Relaxed point defects in Li2BeSiO4 (Pc)

Each is one defect in a periodic cell, named by the atoms that it adds and removes. Nearby atoms may have rearranged, and its site needn't be the most stable one. Unless it was free, the lattice is the bulk crystal's, which may come from another functional.

One O vacancy (Be16Li32O63Si16, charge +2), loosely relaxed in r2SCAN+rVV10:
127
Lattice="-9.3545 0 -6.0563 9.3553 0 -6.0576 0.0004 -9.8404 -6.057" pbc="T T T"
O -3.036 -8.871 -15.274
O 1.652 -8.861 -15.325
O -0.407 -5.62 -14.927
Be 0.238 -9.107 -14.785
O 4.292 -8.045 -13.875
O -0.362 -8.076 -13.815
O -5.083 -8.074 -13.75
Li -2.315 -8.245 -13.596
Li 2.392 -8.174 -13.646
Si 0.053 -6.484 -13.624
O 1.673 -6.405 -13.458
O -3.006 -6.426 -13.429
Li 4.437 -9.137 -12.387
O 4.017 -5.857 -12.378
O -5.343 -5.899 -12.253
O -0.649 -5.915 -12.281
Be 2.409 -5.761 -12.156
Li -4.639 -9.053 -12.068
Li 0.062 -9.048 -12.051
Be -2.282 -5.803 -12.091
Li -0.016 -4.1 -12.112
O -7.439 -9.137 -11.892
O -2.686 -9.139 -11.911
O 2.148 -9.111 -11.939
O 6.46 -9.141 -11.917
O -2.712 -4.223 -11.911
O 1.937 -4.218 -11.922
O -7.407 -6.69 -10.756
O -2.687 -6.697 -10.77
O 2.124 -6.666 -10.775
O 6.452 -6.68 -10.789
O -2.721 -1.764 -10.774
O 1.976 -1.78 -10.762
Si 6.058 -8.225 -10.665
Si -6.967 -8.253 -10.603
Si -2.248 -8.261 -10.599
Si 2.524 -8.227 -10.625
Li -4.636 -6.526 -10.589
Li 0.049 -6.496 -10.575
Li 4.513 -6.109 -10.608
Si 2.384 -3.358 -10.601
Si -2.287 -3.338 -10.601
Li 0.014 -1.608 -10.6
O 4.27 -8.31 -10.478
O -5.355 -8.376 -10.428
O -0.613 -8.349 -10.426
O 4.01 -3.505 -10.434
O -5.368 -3.432 -10.421
O -0.663 -3.428 -10.418
O -2.977 -8.874 -9.275
O 1.814 -8.842 -9.307
O 6.344 -3.974 -9.275
O -7.703 -3.941 -9.255
O -3.005 -3.932 -9.269
O 1.671 -3.945 -9.261
Be -4.6 -8.975 -9.111
Be 0.107 -8.959 -9.109
Li 6.995 -5.774 -9.084
Li -6.969 -5.708 -9.076
Li -2.322 -5.724 -9.102
Be 4.726 -4.056 -9.063
Be -4.628 -4.035 -9.102
Be 0.049 -4.045 -9.087
Li 2.39 -0.854 -9.099
Li -2.326 -0.807 -9.104
Li 2.327 -5.718 -9.029
Be 4.713 -9.042 -8.851
O -5.038 -5.616 -8.94
O -0.368 -5.625 -8.869
O -5.093 -0.709 -8.862
O -0.372 -0.688 -8.87
O 4.313 -0.712 -8.873
O 4.274 -5.631 -8.831
O -0.336 -8.086 -7.781
O -5.063 -3.155 -7.76
O -0.392 -3.158 -7.758
O 4.3 -3.18 -7.764
O 8.953 -3.124 -7.737
Li -2.327 -8.261 -7.568
Si -4.611 -6.483 -7.632
Si 0.053 -6.511 -7.563
Li 7.013 -3.358 -7.562
Li -7.026 -3.315 -7.552
Li -2.356 -3.328 -7.569
Li 2.345 -3.347 -7.552
Si -4.634 -1.599 -7.552
Si 0.046 -1.612 -7.553
Si 4.745 -1.627 -7.583
Li 2.328 -8.243 -7.534
Si 4.725 -6.498 -7.525
O -2.994 -6.424 -7.416
O 1.671 -6.407 -7.359
O -7.697 -1.473 -7.358
O -3.011 -1.472 -7.396
O 1.666 -1.466 -7.4
O 6.362 -1.506 -7.396
Li 0.04 -9.039 -6.206
O -0.692 -5.972 -6.207
O 4.015 -1.073 -6.235
O -5.344 -0.984 -6.221
O -0.653 -0.976 -6.234
O 8.656 -0.912 -6.239
Be -2.325 -5.823 -6.069
Li -4.662 -4.071 -6.111
Li -0.045 -4.096 -6.102
Be 2.409 -0.93 -6.05
Be 2.396 -5.792 -6.039
Li 4.685 -4.105 -6.041
Be -6.968 -0.89 -6.03
Be -2.288 -0.884 -6.045
Be 7.021 -0.892 -6.043
O -2.715 -4.238 -5.871
O 1.915 -4.23 -5.841
O -2.706 -1.792 -4.726
O 1.935 -1.77 -4.731
Li 0.165 -6.064 -4.546
Si -2.295 -3.365 -4.547
Si 2.365 -3.341 -4.538
Li -4.669 -1.626 -4.523
Li -0.019 -1.625 -4.522
Li 4.677 -1.63 -4.516
O -0.669 -3.479 -4.366
Be 0.029 -4.011 -2.991
Li -2.319 -0.827 -3.04
Li 2.302 -0.846 -3.024
O -0.332 -0.686 -2.839
Si 0.037 -1.56 -1.501

One O vacancy (Be16Li32O63Si16), loosely relaxed in r2SCAN+rVV10:
127
Lattice="-9.3545 0 -6.0563 9.3553 0 -6.0576 0.0004 -9.8404 -6.057" pbc="T T T"
O 1.583 -8.84 -15.363
O -2.994 -8.86 -15.308
Be -0.021 -8.971 -15.107
O -0.377 -5.618 -14.935
O -0.404 -8.062 -13.813
O 4.294 -8.076 -13.798
Li 2.332 -8.259 -13.618
Li -2.368 -8.247 -13.608
Si 0.047 -6.497 -13.623
O -3.01 -6.4 -13.437
O 1.67 -6.414 -13.443
O -0.668 -5.902 -12.288
O 4.016 -5.909 -12.279
O -0.649 -1.001 -12.292
Li -4.691 -9.021 -12.112
Li -0.01 -9.025 -12.108
Li 4.753 -9.018 -12.076
Be -2.296 -5.799 -12.102
Be 2.39 -5.805 -12.098
Li 0 -4.108 -12.114
O -7.429 -9.134 -11.933
O -2.736 -9.139 -11.906
O 1.942 -9.134 -11.916
O 6.723 -9.133 -11.886
O -2.723 -4.219 -11.911
O 1.961 -4.219 -11.914
O -7.427 -6.678 -10.798
O -2.727 -6.691 -10.775
O 1.951 -6.693 -10.778
O 6.724 -6.7 -10.755
O -2.721 -1.776 -10.779
O 1.955 -1.768 -10.785
Si -2.3 -8.26 -10.596
Si 2.386 -8.26 -10.605
Si -7.012 -8.249 -10.622
Li 4.75 -6.55 -10.581
Li -4.685 -6.512 -10.581
Li -0.001 -6.515 -10.585
Si -2.294 -3.342 -10.597
Si 2.387 -3.336 -10.602
Li -0.004 -1.605 -10.586
Si 7.241 -8.281 -10.533
O -5.394 -8.358 -10.405
O -0.678 -8.361 -10.418
O 4.005 -8.36 -10.42
O -5.347 -3.441 -10.418
O -0.67 -3.44 -10.42
O 4.009 -3.43 -10.418
O -3.021 -8.857 -9.263
O 1.669 -8.867 -9.273
O -7.682 -3.942 -9.271
O -3.008 -3.947 -9.263
O 1.673 -3.938 -9.267
O 6.353 -3.937 -9.258
Be -4.646 -8.96 -9.073
Be 0.048 -8.964 -9.085
Be 4.746 -8.956 -9.093
Li -7.021 -5.735 -9.085
Li -2.345 -5.739 -9.078
Li 2.353 -5.731 -9.103
Li 7.014 -5.738 -9.079
Be -4.633 -4.044 -9.074
Be 0.047 -4.041 -9.084
Be 4.727 -4.038 -9.078
Li -2.373 -0.814 -9.089
Li 2.321 -0.802 -9.103
O -5.063 -5.629 -8.874
O -0.385 -5.62 -8.894
O 4.305 -5.622 -8.889
O -5.053 -0.705 -8.888
O -0.408 -0.702 -8.889
O 4.28 -0.7 -8.884
O -0.376 -8.065 -7.761
O 4.298 -8.07 -7.752
O 8.976 -3.156 -7.754
O -0.381 -3.145 -7.757
O -5.059 -3.152 -7.747
O 4.301 -3.141 -7.748
Li 2.342 -8.248 -7.576
Si -4.629 -6.507 -7.559
Si 0.058 -6.497 -7.587
Si 4.724 -6.502 -7.573
Li -7.012 -3.336 -7.56
Li -2.344 -3.336 -7.553
Li 2.34 -3.317 -7.565
Li 7.012 -3.321 -7.552
Si -4.633 -1.581 -7.57
Si 0.039 -1.576 -7.573
Si 4.723 -1.57 -7.567
Li -2.338 -8.25 -7.538
O -3.007 -6.409 -7.377
O 1.68 -6.399 -7.41
O -7.677 -1.491 -7.401
O -3.012 -1.491 -7.38
O 1.663 -1.467 -7.402
O 6.346 -1.466 -7.387
O -0.647 -5.893 -6.251
O 4.006 -5.902 -6.237
O -5.352 -0.972 -6.239
O -0.674 -0.975 -6.239
O 4.009 -0.966 -6.234
Li -0.042 -9.042 -6.107
Be 2.381 -5.789 -6.068
Li -4.676 -4.114 -6.051
Li -0.002 -4.095 -6.069
Li 4.676 -4.106 -6.06
Be -6.977 -0.88 -6.059
Be 2.383 -0.868 -6.054
Be -2.276 -5.817 -6.032
Be -2.301 -0.88 -6.046
Be 7.077 -0.871 -6.039
O 1.955 -4.209 -5.866
O -2.719 -4.226 -5.849
O -2.718 -1.773 -4.717
O 1.957 -1.769 -4.73
Li -0.024 -6.431 -4.529
Si -2.291 -3.343 -4.54
Si 2.386 -3.337 -4.549
Li -4.68 -1.587 -4.529
Li -0.003 -1.589 -4.53
Li 4.679 -1.591 -4.531
O -0.666 -3.439 -4.363
Be 0.049 -4.037 -3.022
Li -2.342 -0.809 -3.027
Li 2.348 -0.812 -3.038
O -0.385 -0.705 -2.825
Si 0.055 -1.591 -1.52

One O vacancy (Be16Li32O63Si16, charge -2), loosely relaxed in r2SCAN+rVV10:
127
Lattice="-9.3545 0 -6.0563 9.3553 0 -6.0576 0.0004 -9.8404 -6.057" pbc="T T T"
O -3.056 -8.838 -15.357
Be 0.356 -8.937 -15.183
O 1.963 -9.039 -14.969
O -0.382 -5.602 -14.964
O -0.351 -8.064 -13.883
O 4.342 -8.057 -13.76
Li -2.332 -8.252 -13.692
Si 0.052 -6.503 -13.669
Li 2.436 -8.196 -13.484
O -3.002 -6.389 -13.489
O 1.669 -6.377 -13.445
O -0.673 -5.919 -12.32
O 3.999 -5.879 -12.296
Li -0.032 -9.005 -12.163
Li -4.998 -8.996 -12.076
Li 4.652 -9.03 -12.093
Be -2.306 -5.812 -12.132
Be 2.377 -5.79 -12.111
Li -0.003 -4.119 -12.134
O -7.254 -9.164 -11.991
O -2.731 -9.129 -11.953
O 1.916 -9.157 -11.888
O 6.505 -9.179 -11.95
O -2.698 -4.214 -11.927
O 1.955 -4.214 -11.914
O -2.742 -6.684 -10.812
O 1.927 -6.692 -10.785
O 6.505 -6.655 -10.828
O -2.707 -1.776 -10.769
O 1.977 -1.778 -10.781
Si 7.126 -8.242 -10.656
O -7.228 -6.583 -10.732
Si -2.337 -8.256 -10.628
Si 2.341 -8.267 -10.586
Li -4.962 -6.589 -10.586
Li -0.04 -6.52 -10.59
Li 4.643 -6.548 -10.6
Si -2.273 -3.338 -10.61
Si 2.394 -3.339 -10.603
Li 0.037 -1.551 -10.589
Si -7.286 -8.306 -10.472
O -5.483 -8.388 -10.366
O -0.705 -8.36 -10.42
O 3.952 -8.368 -10.417
O -5.336 -3.429 -10.419
O -0.649 -3.443 -10.432
O 4.016 -3.436 -10.423
O -3.048 -8.845 -9.293
O -2.988 -3.953 -9.284
O -7.673 -3.922 -9.255
O 1.681 -3.948 -9.268
O 6.361 -3.931 -9.286
O 1.628 -8.847 -9.247
Li 7.013 -5.77 -9.162
Be -4.728 -8.948 -9.102
Be 0.002 -8.947 -9.057
Be 4.722 -8.948 -9.097
Li -2.364 -5.754 -9.119
Li -7.001 -5.724 -9.077
Li 2.327 -5.745 -9.079
Be -4.613 -4.053 -9.091
Be 0.048 -4.044 -9.08
Be 4.736 -4.048 -9.093
Li -2.272 -0.725 -9.13
Li 2.443 -0.915 -9.038
O -5.051 -5.611 -8.871
O -0.39 -5.621 -8.874
O 4.287 -5.618 -8.92
O 4.366 -0.752 -8.883
O -5.076 -0.705 -8.883
O -0.314 -0.69 -8.912
O 4.272 -8.046 -7.778
O -5.025 -3.158 -7.769
O -0.388 -3.145 -7.77
O -0.406 -8.059 -7.737
O 4.315 -3.174 -7.747
O 8.972 -3.138 -7.748
Si -4.615 -6.489 -7.562
Si 4.729 -6.492 -7.603
Li -6.996 -3.319 -7.558
Li -2.328 -3.329 -7.58
Li 7.033 -3.349 -7.572
Si -4.602 -1.585 -7.59
Si 0.067 -1.576 -7.595
Si 4.751 -1.605 -7.559
Li -2.392 -8.254 -7.537
Li 2.313 -8.221 -7.535
Si 0.03 -6.498 -7.544
Li 2.36 -3.362 -7.547
O -2.995 -6.358 -7.409
O 1.655 -6.382 -7.377
O 1.68 -1.562 -7.353
O -7.686 -1.508 -7.395
O -2.978 -1.48 -7.434
O 6.371 -1.533 -7.373
O 4.03 -5.852 -6.29
O -0.662 -0.968 -6.264
O -0.67 -5.892 -6.207
O -5.31 -1.048 -6.239
O 4.007 -1.002 -6.239
O 8.692 -0.954 -6.221
Li -4.657 -4.1 -6.059
Be -6.943 -0.869 -6.061
Be -2.294 -0.854 -6.084
Be 2.379 -0.892 -6.051
Be -2.308 -5.802 -6.029
Be 2.405 -5.793 -6.02
Li 0.011 -4.112 -6.046
Li 4.701 -4.111 -6.05
Be 7.05 -0.848 -6.042
O -2.703 -4.183 -5.872
O 1.963 -4.185 -5.859
Li 0.022 -8.968 -5.831
O 1.966 -1.755 -4.694
O -2.704 -1.749 -4.74
Si -2.276 -3.316 -4.556
Li 0.04 -6.715 -4.495
Si 2.393 -3.328 -4.538
Li -4.655 -1.571 -4.535
Li 0 -1.553 -4.534
Li 4.699 -1.568 -4.524
O -0.655 -3.401 -4.361
Be 0.054 -4.031 -3.029
Li -2.386 -0.79 -3.022
Li 2.333 -0.795 -3.005
O -0.406 -0.695 -2.813
Si 0.042 -1.563 -1.497

One O vacancy (Be16Li32O63Si16, charge -1, atomic moments summing to 0.4 μB), loosely relaxed in r2SCAN+rVV10:
127
Lattice="-9.3545 0 -6.0563 9.3553 0 -6.0576 0.0004 -9.8404 -6.057" pbc="T T T"
O -3.084 -8.873 -15.287
O 1.572 -8.861 -15.315
Be -0.077 -8.945 -15.175
O -0.355 -5.621 -14.948
O -0.421 -8.06 -13.802
O 4.29 -8.08 -13.781
Li -2.382 -8.257 -13.62
Li 2.323 -8.262 -13.64
Si 0.044 -6.504 -13.629
O -3 -6.402 -13.46
O 1.668 -6.409 -13.436
O -0.672 -5.895 -12.295
O 4.017 -5.918 -12.262
O -0.634 -0.992 -12.287
Li -4.818 -9.023 -12.084
Li -0.027 -9.02 -12.127
Li 4.77 -9.02 -12.064
Be -2.305 -5.802 -12.113
Be 2.388 -5.812 -12.095
Li 0.006 -4.11 -12.117
O -7.314 -9.181 -12.018
O -2.772 -9.149 -11.918
O 1.924 -9.134 -11.925
O 6.734 -9.139 -11.855
O -2.713 -4.214 -11.917
O 1.971 -4.222 -11.911
O -2.753 -6.69 -10.794
O 1.932 -6.693 -10.779
O -2.714 -1.784 -10.775
O 1.96 -1.776 -10.788
Si -7.189 -8.212 -10.662
O 6.752 -6.729 -10.738
O -7.253 -6.541 -10.747
Si -2.341 -8.261 -10.611
Si 2.364 -8.261 -10.613
Li 4.779 -6.581 -10.581
Li -4.829 -6.548 -10.584
Li -0.024 -6.522 -10.584
Si -2.28 -3.348 -10.598
Si 2.395 -3.337 -10.599
Li 0.011 -1.589 -10.582
Si 7.263 -8.323 -10.463
O -5.501 -8.373 -10.395
O -0.713 -8.372 -10.428
O 3.978 -8.372 -10.423
O -5.338 -3.435 -10.411
O -0.657 -3.443 -10.42
O 4.017 -3.43 -10.413
O 1.647 -8.865 -9.281
O -3.061 -8.847 -9.276
O -2.992 -3.956 -9.266
O -7.674 -3.925 -9.27
O 1.682 -3.942 -9.266
O 6.366 -3.936 -9.253
Be 0.026 -8.957 -9.088
Be 4.697 -8.963 -9.076
Be -4.716 -8.943 -9.105
Li -2.354 -5.762 -9.078
Li -6.99 -5.716 -9.056
Li 2.353 -5.736 -9.1
Li 7.05 -5.749 -9.095
Be -4.616 -4.058 -9.074
Be 0.053 -4.049 -9.077
Be 4.739 -4.04 -9.082
Li -2.357 -0.799 -9.092
Li 2.323 -0.768 -9.116
O -5.04 -5.628 -8.851
O -0.379 -5.624 -8.89
O 4.316 -5.623 -8.919
O -5.083 -0.722 -8.868
O -0.412 -0.721 -8.891
O 4.279 -0.707 -8.881
O -0.384 -8.055 -7.777
O 4.266 -8.049 -7.754
O -5.043 -3.175 -7.75
O 8.972 -3.157 -7.756
O -0.374 -3.149 -7.752
O 4.319 -3.141 -7.748
Li 2.333 -8.226 -7.586
Si 0.06 -6.495 -7.565
Si 4.734 -6.493 -7.593
Li -6.998 -3.342 -7.56
Li 2.353 -3.302 -7.573
Li 7.016 -3.312 -7.551
Si -4.622 -1.604 -7.57
Si 0.042 -1.576 -7.576
Si 4.727 -1.564 -7.566
Li -2.337 -8.265 -7.518
Si -4.622 -6.518 -7.543
Li -2.33 -3.358 -7.549
O -3.001 -6.423 -7.356
O 1.685 -6.38 -7.397
O -7.671 -1.526 -7.408
O -2.999 -1.51 -7.397
O 1.666 -1.471 -7.399
O 6.35 -1.452 -7.38
O -0.649 -5.845 -6.256
O 4.036 -5.848 -6.279
O -5.323 -1.034 -6.224
O -0.678 -0.974 -6.241
O 4.011 -0.966 -6.23
Li 0.052 -8.999 -6.091
Be 2.419 -5.748 -6.062
Li 0.021 -4.082 -6.066
Li 4.694 -4.091 -6.057
Be -6.945 -0.9 -6.071
Be -2.31 -0.88 -6.056
Be 2.381 -0.864 -6.058
Be -2.26 -5.836 -6.008
Li -4.673 -4.123 -6.043
Be 7.095 -0.859 -6.025
O 1.973 -4.164 -5.885
O -2.726 -4.235 -5.834
O -2.714 -1.774 -4.719
O 1.966 -1.752 -4.72
Li 0.075 -6.495 -4.582
Si -2.283 -3.343 -4.538
Si 2.395 -3.323 -4.548
Li -4.673 -1.586 -4.516
Li -0.001 -1.579 -4.531
Li 4.684 -1.581 -4.521
O -0.659 -3.43 -4.364
Be 0.058 -4.042 -3.027
Li -2.354 -0.792 -3.027
Li 2.334 -0.808 -3.024
O -0.389 -0.705 -2.82
Si 0.06 -1.592 -1.515

One O vacancy (Be40Li80O159Si40, charge +1, atomic moments summing to 0.4 μB), loosely relaxed in r2SCAN+rVV10:
319
Lattice="9.3553 -9.8404 -6.0576 9.3553 9.8404 -6.0576 14.032 0 6.056" pbc="T T T"
Si 16.374 1.596 -10.603
O 15.703 -3.942 -9.263
O 15.728 0.974 -9.256
O 20.338 0.989 -9.276
Be 14.077 -4.047 -9.078
Li 16.351 -0.836 -9.085
Li 21.08 -0.843 -9.101
Be 14.061 0.872 -9.067
Be 23.441 0.875 -9.077
O 18.327 -0.698 -8.866
O 23.007 -0.702 -8.884
Be 18.883 0.762 -8.794
O 18.316 1.774 -7.763
O 23.021 1.77 -7.752
O 13.652 -3.154 -7.749
O 18.32 -3.164 -7.75
O 13.662 1.768 -7.749
Li 11.692 -3.328 -7.558
Li 16.356 -3.343 -7.552
Li 21.057 -3.339 -7.558
Si 14.081 -1.587 -7.563
Si 23.442 -1.58 -7.571
Li 11.69 1.591 -7.551
Si 14.079 3.341 -7.565
Si 18.762 3.353 -7.565
Li 11.695 6.506 -7.557
Si 18.756 -1.611 -7.549
Li 16.341 1.596 -7.533
Li 21.106 1.61 -7.532
O 15.705 -1.484 -7.386
O 20.377 -1.475 -7.401
O 25.064 -1.479 -7.39
O 15.702 3.434 -7.384
O 20.382 3.423 -7.394
O 13.36 -5.906 -6.23
O 18.042 -5.904 -6.238
O 13.367 -0.979 -6.233
O 18.044 -0.98 -6.232
O 22.72 -0.972 -6.242
O 27.409 -0.983 -6.235
O 13.366 3.941 -6.231
O 18.043 3.932 -6.231
O 22.724 3.938 -6.24
Be 11.743 -5.793 -6.062
Li 14.033 -4.11 -6.055
Be 25.782 -0.881 -6.05
Be 30.461 -0.909 -6.054
Li 23.407 0.813 -6.056
Li 28.037 0.81 -6.073
Li 14.031 5.737 -6.054
Li 18.705 5.741 -6.053
Be 16.42 -5.8 -6.05
Li 18.708 -4.122 -6.05
Be 11.739 -0.878 -6.048
Be 16.411 -0.88 -6.041
Be 21.1 -0.874 -6.049
Li 14.026 0.813 -6.046
Li 18.705 0.805 -5.999
Be 11.738 4.041 -6.047
Be 16.411 4.045 -6.041
Be 21.101 4.043 -6.047
O 11.3 -4.222 -5.852
O 15.988 -4.218 -5.853
O 20.663 -4.214 -5.861
O 11.313 0.702 -5.854
O 20.663 0.711 -5.864
O 25.364 0.706 -5.857
O 30.061 0.706 -5.865
O 11.307 5.625 -5.855
O 15.99 5.624 -5.854
O 11.265 -9.133 -5.848
O 15.992 0.704 -5.849
O 11.283 -6.688 -4.719
O 15.992 -6.689 -4.721
O 11.308 -1.772 -4.721
O 15.991 -1.77 -4.72
O 20.668 -1.765 -4.731
O 25.353 -1.768 -4.724
O 30.031 -1.772 -4.723
O 20.67 3.149 -4.728
O 11.312 3.151 -4.722
O 15.988 3.152 -4.72
O 25.361 3.154 -4.721
O 11.311 8.07 -4.72
O 15.993 8.073 -4.722
Si 11.725 -8.25 -4.552
Si 16.423 -8.257 -4.542
Li 14.044 -6.51 -4.527
Li 18.712 -6.513 -4.532
Li 9.422 -6.239 -4.546
Si 7.064 -3.335 -4.541
Si 11.739 -3.34 -4.542
Si 16.418 -3.34 -4.54
Si 21.096 -3.334 -4.549
Si 25.774 -3.339 -4.545
Li 9.35 -1.587 -4.53
Li 14.029 -1.594 -4.522
Li 18.709 -1.598 -4.515
Li 23.392 -1.588 -4.533
Li 28.06 -1.603 -4.527
Si 7.063 1.581 -4.541
Si 11.74 1.582 -4.541
Si 16.413 1.584 -4.532
Si 21.102 1.582 -4.544
Si 25.787 1.585 -4.543
Li 9.352 3.323 -4.53
Li 14.027 3.329 -4.521
Li 18.711 3.331 -4.515
Li 23.396 3.33 -4.53
Li 28.043 3.352 -4.523
Si 7.062 6.494 -4.541
Si 11.741 6.499 -4.542
Si 16.419 6.503 -4.54
Li 9.364 8.221 -4.532
Li 14.04 8.249 -4.532
O 13.339 -8.36 -4.353
O 8.688 -3.452 -4.363
O 13.361 -3.445 -4.361
O 18.042 -3.438 -4.363
O 22.719 -3.43 -4.369
O 27.396 -3.44 -4.359
O 8.686 1.48 -4.362
O 13.363 1.482 -4.358
O 18.037 1.488 -4.352
O 22.725 1.482 -4.369
O 27.414 1.486 -4.359
O 8.686 6.402 -4.358
O 13.364 6.408 -4.359
O 18.042 6.402 -4.361
O 15.702 -8.861 -3.211
O 6.35 -3.936 -3.206
O 11.022 -3.948 -3.208
O 15.705 -3.942 -3.205
O 20.383 -3.934 -3.213
O 25.058 -3.938 -3.209
O 6.347 0.981 -3.206
O 11.026 0.977 -3.208
O 15.701 0.977 -3.201
O 20.382 0.979 -3.214
O 25.072 0.98 -3.211
O 11.024 5.902 -3.207
O 15.704 5.9 -3.207
O 20.381 5.894 -3.214
O 25.059 5.899 -3.208
Li 7.003 -5.714 -3.001
Li 11.719 -5.723 -3.016
Li 16.377 -5.732 -3.032
Li 21.041 -5.729 -3.041
Li 25.727 -5.732 -3.04
Be 4.723 -4.034 -3.016
Be 9.399 -4.024 -3.01
Be 14.083 -4.043 -3.02
Be 18.759 -4.038 -3.023
Be 23.433 -4.032 -3.032
Li 7.012 -0.81 -3.026
Li 11.692 -0.813 -3.028
Li 16.368 -0.816 -3.024
Li 21.049 -0.813 -3.032
Li 25.724 -0.818 -3.03
Be 4.724 0.878 -3.021
Be 9.401 0.876 -3.023
Be 14.075 0.877 -3.017
Be 18.756 0.878 -3.015
Be 23.44 0.879 -3.026
Li 7.012 4.098 -3.03
Li 11.692 4.103 -3.03
Li 16.368 4.107 -3.025
Li 21.049 4.103 -3.03
Li 25.723 4.109 -3.025
Be 9.401 5.784 -3.026
Be 14.08 5.799 -3.02
Be 18.757 5.794 -3.023
Be 23.434 5.792 -3.027
Li 16.376 9.026 -3.033
O 8.962 -5.623 -2.817
O 13.656 -5.63 -2.827
O 18.335 -5.623 -2.829
O 23 -5.615 -2.836
O 8.969 -0.707 -2.829
O 13.649 -0.706 -2.826
O 18.327 -0.703 -2.827
O 23.01 -0.7 -2.835
O 27.692 -0.705 -2.824
O 8.97 4.212 -2.829
O 13.648 4.22 -2.826
O 18.326 4.215 -2.825
O 23.007 4.213 -2.832
O 27.687 4.219 -2.823
O 18.334 9.136 -2.826
O 18.342 -8.072 -1.693
O 23.001 -8.062 -1.71
O 13.652 -3.155 -1.695
O 4.296 -3.147 -1.687
O 8.972 -3.149 -1.692
O 18.333 -3.149 -1.696
O 23.004 -3.143 -1.706
O 4.295 1.767 -1.687
O 8.974 1.765 -1.695
O 13.649 1.77 -1.693
O 18.332 1.768 -1.691
O 23.013 1.767 -1.699
O 13.652 6.694 -1.694
O 18.334 6.685 -1.693
O 23.003 6.681 -1.694
Li 16.378 -8.25 -1.506
Li 21.046 -8.238 -1.53
Si 14.094 -6.501 -1.513
Si 18.761 -6.5 -1.515
Si 23.438 -6.495 -1.532
Li 7.009 -3.317 -1.493
Li 11.696 -3.323 -1.499
Li 16.373 -3.327 -1.499
Li 21.043 -3.316 -1.508
Si 4.72 -1.576 -1.509
Si 9.401 -1.578 -1.512
Si 14.079 -1.586 -1.513
Si 18.757 -1.579 -1.512
Si 23.437 -1.576 -1.52
Li 2.349 1.59 -1.513
Li 7.017 1.59 -1.501
Li 11.692 1.59 -1.502
Li 16.371 1.591 -1.496
Li 21.05 1.59 -1.502
Si 4.724 3.336 -1.509
Si 9.402 3.334 -1.515
Si 14.079 3.339 -1.514
Si 18.758 3.338 -1.511
Si 23.437 3.336 -1.516
Li 16.373 6.509 -1.5
Li 21.042 6.498 -1.507
Si 23.435 8.247 -1.52
Si 18.762 8.253 -1.515
O 15.716 -6.404 -1.332
O 20.385 -6.403 -1.329
O 25.059 -6.406 -1.337
O 6.343 -1.477 -1.326
O 11.024 -1.486 -1.334
O 15.702 -1.485 -1.331
O 20.38 -1.478 -1.335
O 25.059 -1.483 -1.334
O 6.346 3.437 -1.329
O 11.025 3.438 -1.334
O 15.702 3.437 -1.332
O 20.382 3.436 -1.335
O 25.06 3.437 -1.332
O 20.386 8.356 -1.331
O 18.054 -5.897 -0.178
O 22.726 -5.899 -0.188
O 4.002 -0.968 -0.177
O 8.688 -0.978 -0.177
O 13.365 -0.983 -0.179
O 18.043 -0.979 -0.177
O 22.721 -0.98 -0.185
O 13.364 3.945 -0.182
O 18.042 3.939 -0.177
O 22.72 3.936 -0.183
O 22.729 8.855 -0.176
Li 23.388 -9.058 -0.138
Be 16.426 -5.794 0.007
Be 21.101 -5.777 -0.017
Li 14.035 -4.105 -0.002
Li 18.705 -4.095 -0.004
Li 23.378 -4.07 -0.033
Be 2.381 -0.886 0.008
Be 7.064 -0.874 0.009
Be 11.741 -0.88 0.004
Be 16.417 -0.878 0.007
Be 21.096 -0.873 0.003
Li 4.685 0.817 0.001
Li 9.354 0.815 -0.003
Li 14.031 0.812 -0.007
Li 18.708 0.815 0.001
Li 23.385 0.815 -0.002
Be 11.74 4.043 0.003
Be 16.417 4.041 0.006
Be 21.095 4.037 0.005
Li 14.034 5.734 -0.004
Li 18.705 5.729 -0.001
Li 23.382 5.724 -0.002
O 11.31 -4.221 0.196
O 15.994 -4.217 0.203
O 20.671 -4.212 0.198
O 6.634 0.707 0.203
O 11.309 0.701 0.197
O 15.987 0.703 0.202
O 20.666 0.705 0.199
O 15.99 5.624 0.2
O 20.665 5.623 0.198
O 20.69 -6.668 1.348
O 11.313 -1.774 1.331
O 15.99 -1.769 1.336
O 20.673 -1.766 1.334
O 20.668 3.149 1.333
O 11.314 3.152 1.332
O 15.989 3.151 1.336
Si 11.742 -3.343 1.511
Si 16.42 -3.337 1.517
Li 9.355 -1.592 1.528
Li 14.031 -1.594 1.525
Li 18.709 -1.587 1.53
Si 11.74 1.582 1.507
Si 16.418 1.582 1.514
Li 14.031 3.33 1.519
Li 18.709 3.328 1.529
O 13.365 -3.441 1.694
O 18.044 -3.437 1.699
O 8.69 1.482 1.697
O 13.363 1.481 1.689
O 18.04 1.484 1.699
O 11.031 0.977 2.843
O 15.702 0.978 2.848
Li 11.689 -0.819 3.019
Li 16.371 -0.816 3.023
Be 9.407 0.877 3.031
Be 14.08 0.877 3.017
O 13.647 -0.703 3.234
O 18.323 -0.702 3.231
O 18.323 4.214 3.235
O 15.701 -1.484 4.727
